Relaxed structures: I4/mcm CuAl2(101) on Pnma TiSi(210)

4 cells of CuAl2(101) on 2 of TiSi(210), with [1-1-1] along [001]; the film is strained by +3.4% and +2.3% in the plane and −2.7% along its normal. The learned potential PET-MAD placed the film on the substrate, for up to three pairs of terminations. DFT then relaxed up to 6 Å on each side of the interface, with the rest of the substrate held and the rest of the film rigid, and the same atoms of each slab alone.

The interface (56 Al, 28 Cu, 40 Si and 40 Ti atoms), relaxed in r2SCAN+rVV10:
164
Lattice="4.9881 0 0 0 19.4799 0 0 0 38.4" pbc="T T F"
Si 0.737 1.668 7.412
Si 1.755 6.538 7.412
Si 0.737 11.408 7.412
Si 1.755 16.278 7.412
Ti 0.613 8.901 7.85
Ti 0.613 18.641 7.85
Ti 1.88 4.033 7.852
Ti 1.88 13.773 7.852
Si 4.323 3.433 8.125
Si 3.159 8.303 8.124
Si 4.323 13.173 8.125
Si 3.159 18.043 8.124
Ti 3.141 1.139 8.269
Ti 4.34 6.01 8.271
Ti 3.141 10.879 8.269
Ti 4.34 15.75 8.271
Si 0.66 4.338 9.995
Si 1.832 9.208 9.993
Si 0.66 14.078 9.995
Si 1.832 18.948 9.993
Ti 0.654 1.777 10.081
Ti 1.839 6.647 10.081
Ti 0.654 11.517 10.081
Ti 1.839 16.387 10.081
Ti 3.108 3.752 10.591
Ti 4.372 8.623 10.592
Ti 3.108 13.492 10.591
Ti 4.372 18.363 10.592
Si 3.243 1.203 10.771
Si 4.238 6.073 10.772
Si 3.243 10.943 10.771
Si 4.238 15.813 10.772
Si 1.772 2.121 12.386
Si 0.722 6.991 12.386
Si 1.772 11.861 12.386
Si 0.722 16.731 12.386
Ti 0.639 4.425 12.533
Ti 1.855 9.295 12.533
Ti 0.639 14.165 12.533
Ti 1.855 19.035 12.533
Ti 4.349 1.549 13.024
Ti 3.133 6.419 13.024
Ti 4.349 11.289 13.024
Ti 3.133 16.159 13.024
Si 3.219 3.854 13.165
Si 4.272 8.724 13.182
Si 3.209 13.597 13.177
Si 4.266 18.465 13.167
Si 1.785 4.804 14.793
Si 0.744 9.668 14.818
Si 1.734 14.538 14.814
Si 0.733 19.41 14.794
Ti 1.899 2.236 14.955
Ti 0.65 7.123 14.976
Ti 1.874 11.986 14.97
Ti 0.575 16.842 14.977
Ti 3.137 18.879 15.445
Ti 4.372 4.261 15.45
Ti 3.152 9.122 15.495
Si 4.321 11.418 15.534
Ti 4.313 13.995 15.483
Si 4.35 1.695 15.567
Si 3.196 6.553 15.553
Si 3.107 16.298 15.579
Ti 0.622 0.056 17.312
Ti 1.891 4.922 17.305
Si 0.781 2.605 17.358
Si 1.883 7.473 17.372
Ti 0.664 9.764 17.389
Si 0.642 12.332 17.351
Ti 1.834 14.627 17.378
Si 1.695 17.202 17.407
Ti 3.057 11.745 17.605
Ti 3.204 2.084 17.728
Ti 4.441 6.94 17.669
Ti 4.266 16.635 17.719
Si 4.328 4.386 18.081
Si 4.227 14.052 18.138
Si 3.181 18.983 18.053
Si 3.267 9.229 18.187
Al 1.731 1.061 19.694
Al 2.931 6.061 19.663
Al 4.575 11.153 19.663
Al 0.782 15.677 19.709
Cu 0.475 5.527 19.816
Cu 1.93 10.387 19.787
Cu 4.269 0.58 19.862
Cu 3.175 15.251 19.869
Al 0.539 8.192 20.001
Al 1.984 13.008 19.969
Al 4.136 3.124 20.311
Al 3.073 17.774 20.339
Al 1.727 3.897 21.326
Al 3.092 8.758 21.344
Al 4.54 13.579 21.351
Al 0.667 18.459 21.35
Cu 0.558 1.591 21.741
Cu 1.763 6.528 21.695
Cu 3.151 11.359 21.679
Cu 4.428 16.169 21.725
Al 3.095 0.855 22.118
Al 4.314 5.766 22.07
Al 0.705 10.637 22.074
Al 1.96 15.489 22.138
Al 0.542 8.153 23.132
Al 4.305 3.269 23.177
Al 1.873 12.992 23.159
Al 3.125 17.857 23.208
Cu 1.819 2.601 23.535
Cu 3.054 7.473 23.521
Cu 4.361 12.326 23.521
Cu 0.616 17.189 23.544
Al 0.569 0.293 23.891
Al 1.8 5.191 23.865
Al 3.064 10.071 23.888
Al 4.322 14.907 23.906
Al 3.132 0.936 25
Al 4.379 5.806 25
Al 0.638 10.676 25
Al 1.885 15.546 25
Cu 3.087 3.538 25.354
Cu 4.334 8.408 25.354
Cu 0.593 13.278 25.354
Cu 1.839 18.148 25.354
Al 0.588 2.835 25.721
Al 1.835 7.705 25.721
Al 3.082 12.575 25.721
Al 4.329 17.445 25.721
Al 0.587 0.328 26.809
Al 1.834 5.198 26.809
Al 3.081 10.068 26.809
Al 4.328 14.938 26.809
Cu 4.324 4.532 27.157
Cu 0.583 9.402 27.157
Cu 1.83 14.272 27.157
Cu 3.077 19.142 27.157
Al 3.035 2.242 27.512
Al 4.282 7.112 27.512
Al 0.541 11.982 27.512
Al 1.788 16.852 27.512
Al 0.592 2.883 28.597
Al 1.839 7.753 28.597
Al 3.086 12.623 28.597
Al 4.333 17.493 28.597
Cu 4.351 0.628 28.987
Cu 0.61 5.498 28.987
Cu 1.857 10.368 28.987
Cu 3.104 15.238 28.987
Al 1.893 0.03 29.359
Al 3.14 4.9 29.359
Al 4.387 9.77 29.359
Al 0.646 14.64 29.359
Al 3.149 2.33 30.408
Al 4.396 7.2 30.408
Al 0.655 12.07 30.408
Al 1.902 16.94 30.408
Cu 0.642 1.701 30.831
Cu 1.889 6.571 30.831
Cu 3.136 11.441 30.831
Cu 4.383 16.311 30.831
Al 1.129 4.111 31.033
Al 2.376 8.981 31.033
Al 3.623 13.851 31.033
Al 4.87 18.721 31.033

The strained slab of I4/mcm CuAl2(101) alone (56 Al and 28 Cu atoms), relaxed in r2SCAN+rVV10:
84
Lattice="4.9881 0 0 0 19.4799 0 0 0 25.6" pbc="T T F"
Al 1.828 0.703 7.078
Al 3.074 5.573 7.077
Al 4.322 10.446 7.079
Al 0.58 15.312 7.078
Cu 4.293 0.608 7.342
Cu 0.551 5.479 7.342
Cu 1.8 10.348 7.342
Cu 3.045 15.217 7.342
Al 4.323 3.2 7.742
Al 0.582 8.07 7.742
Al 1.828 12.938 7.742
Al 3.075 17.809 7.743
Al 1.85 3.855 8.807
Al 3.098 8.725 8.807
Al 4.343 13.594 8.808
Al 0.603 18.465 8.807
Cu 0.652 1.596 9.156
Cu 1.899 6.466 9.156
Cu 3.146 11.336 9.158
Cu 4.393 16.206 9.156
Al 3.153 0.951 9.528
Al 4.4 5.821 9.527
Al 0.659 10.69 9.528
Al 1.906 15.56 9.528
Al 4.392 3.276 10.634
Al 0.651 8.145 10.634
Al 1.898 13.015 10.634
Al 3.145 17.885 10.634
Cu 1.879 2.616 10.992
Cu 3.126 7.486 10.992
Cu 4.373 12.356 10.992
Cu 0.632 17.226 10.992
Al 0.604 0.34 11.334
Al 1.851 5.21 11.334
Al 3.098 10.079 11.334
Al 4.345 14.95 11.334
Al 3.186 0.976 12.445
Al 4.433 5.846 12.445
Al 0.692 10.716 12.445
Al 1.938 15.586 12.445
Cu 3.14 3.578 12.798
Cu 4.388 8.448 12.798
Cu 0.646 13.318 12.798
Cu 1.893 18.188 12.798
Al 0.642 2.875 13.166
Al 1.889 7.745 13.166
Al 3.136 12.615 13.166
Al 4.383 17.485 13.166
Al 0.641 0.368 14.254
Al 1.888 5.238 14.254
Al 3.135 10.108 14.254
Al 4.382 14.978 14.254
Cu 4.378 4.572 14.602
Cu 0.637 9.442 14.602
Cu 1.884 14.312 14.602
Cu 3.131 19.182 14.602
Al 3.089 2.282 14.957
Al 4.336 7.152 14.957
Al 0.595 12.022 14.957
Al 1.842 16.892 14.957
Al 0.645 2.922 16.042
Al 1.893 7.792 16.042
Al 3.14 12.662 16.042
Al 4.387 17.532 16.042
Cu 4.405 0.667 16.432
Cu 0.664 5.537 16.432
Cu 1.911 10.408 16.432
Cu 3.158 15.277 16.432
Al 1.947 0.07 16.804
Al 3.194 4.939 16.804
Al 4.441 9.809 16.804
Al 0.7 14.68 16.804
Al 3.203 2.37 17.852
Al 4.45 7.24 17.852
Al 0.709 12.11 17.852
Al 1.956 16.98 17.852
Cu 0.696 1.74 18.276
Cu 1.943 6.61 18.276
Cu 3.19 11.48 18.276
Cu 4.437 16.35 18.276
Al 1.183 4.151 18.478
Al 2.43 9.021 18.478
Al 3.677 13.891 18.478
Al 4.924 18.761 18.478
